Relaxed structures from a DFT study of gaseous SiMe2(NEtMe); name: (ethylmethylamido)dimethylsilicon

They can include metastable forms and fragments. An ion may have rearranged or come apart. Learned potentials proposed many of the starting structures.

The neutral form of SiMe2(NEtMe) (5 C, 14 H, 1 N and 1 Si atoms, doublet), relaxed in ωB97X-D3(BJ):
21
pbc="F F F"
Si -1.066 -0.924 0.327
C -0.02 -1.576 1.754
H 0.387 -0.737 2.344
H -0.646 -2.192 2.419
H 0.82 -2.202 1.418
C -2.483 0.102 1.026
H -2.1 1.011 1.522
H -3.214 0.404 0.261
H -3.022 -0.496 1.778
C 2.361 0.592 -0.523
C 1.267 -0.333 -1.055
N -0.075 0.088 -0.671
C -0.615 1.159 -1.486
H 2.34 0.616 0.578
H 2.231 1.623 -0.887
H 3.357 0.246 -0.845
H 1.442 -1.354 -0.681
H 1.333 -0.399 -2.159
H -0.677 0.874 -2.554
H -1.626 1.428 -1.148
H 0.006 2.069 -1.417

The cation of SiMe2(NEtMe) (5 C, 14 H, 1 N and 1 Si atoms, charge +1, singlet), relaxed in ωB97X-D3(BJ):
21
pbc="F F F"
Si -0.57 -0.291 1.015
C -0.4 -2.108 1.186
H 0.562 -2.357 1.666
H -1.21 -2.51 1.811
H -0.425 -2.605 0.203
C -1.737 0.688 2.033
H -1.209 1.489 2.575
H -2.505 1.16 1.398
H -2.241 0.04 2.766
C 0.85 -0.403 -2.388
C 1.339 -0.229 -0.956
N 0.367 0.487 -0.096
C 0.299 1.938 -0.331
H 0.675 0.562 -2.885
H -0.085 -0.985 -2.419
H 1.608 -0.944 -2.975
H 2.283 0.338 -0.924
H 1.547 -1.209 -0.502
H -0.007 2.144 -1.366
H -0.428 2.408 0.344
H 1.287 2.388 -0.153

The anion of SiMe2(NEtMe) (5 C, 14 H, 1 N and 1 Si atoms, charge -1, singlet), relaxed in ωB97X-D3(BJ):
21
pbc="F F F"
Si 1.056 -0.881 0.509
C -0.532 -1.487 1.478
H -1.378 -1.763 0.816
H -0.892 -0.716 2.184
H -0.275 -2.38 2.077
C 1.121 -2.365 -0.748
H 0.156 -2.575 -1.252
H 1.413 -3.284 -0.206
H 1.882 -2.187 -1.528
C -0.145 2.453 0.829
C 0.691 1.792 -0.279
N 0.359 0.417 -0.567
C -0.915 0.262 -1.221
H -1.22 2.456 0.584
H -0.013 1.898 1.772
H 0.165 3.502 0.995
H 0.602 2.406 -1.205
H 1.751 1.822 0.027
H -0.984 0.902 -2.129
H -1.797 0.51 -0.588
H -1.048 -0.782 -1.548

The neutral form of SiMe(NEtMe) (4 C, 11 H, 1 N and 1 Si atoms, singlet), relaxed in ωB97X-D3(BJ):
17
pbc="F F F"
Si -0.012 1.396 -1.451
C 1.636 1.808 -0.588
H 2.237 2.465 -1.236
H 2.24 0.915 -0.356
H 1.464 2.349 0.36
C 0.542 -1.596 0.738
C -0.146 -0.24 0.896
N -0.702 0.271 -0.356
C -1.997 -0.313 -0.689
H 1.39 -1.519 0.04
H -0.149 -2.358 0.348
H 0.925 -1.954 1.708
H 0.57 0.491 1.296
H -0.961 -0.317 1.638
H -2.746 -0.085 0.09
H -2.354 0.098 -1.645
H -1.936 -1.41 -0.792

The cation of SiMe(NEtMe) (4 C, 11 H, 1 N and 1 Si atoms, charge +1, doublet), relaxed in ωB97X-D3(BJ):
17
pbc="F F F"
Si 0.092 0.522 1.184
C -0.539 2.215 1.601
H -0.023 2.951 0.961
H -1.624 2.244 1.406
H -0.35 2.451 2.657
C 1.049 -2.128 0.427
C 0.412 -1.393 -0.739
N -0.071 -0.053 -0.353
C -0.702 0.709 -1.443
H 1.398 -3.12 0.106
H 0.33 -2.289 1.249
H 1.93 -1.588 0.816
H -0.447 -1.957 -1.136
H 1.132 -1.264 -1.563
H -1.571 0.153 -1.826
H 0.023 0.853 -2.258
H -1.039 1.693 -1.091
